Relaxed structures from a DFT study of the gas-phase silylation AlCl3 + SiH4 → Al(SiH3)Cl2 + HCl

They can include metastable forms and fragments. Learned potentials proposed many of the starting structures.

A free molecule (4 H and 1 Si atoms, singlet), relaxed in ωB97X-D3(BJ):
5
pbc="F F F"
Si 0 0 0
H -0.368 -1.418 -0.245
H 0.584 0.132 1.359
H -1.213 0.851 -0.103
H 0.997 0.435 -1.011

The products' complex (1 Al, 3 Cl, 4 H and 1 Si atoms, singlet), relaxed in ωB97X-D3(BJ):
9
pbc="F F F"
Al 0.552 -0.388 -0.71
Cl 1.216 -1.406 1.576
Cl -0.222 -2.244 -1.385
Cl 2.476 0.091 -1.402
Si -0.95 1.338 0.053
H -1.459 2.167 -1.073
H 0.759 -2.542 1.172
H -2.12 0.743 0.758
H -0.252 2.241 1.012
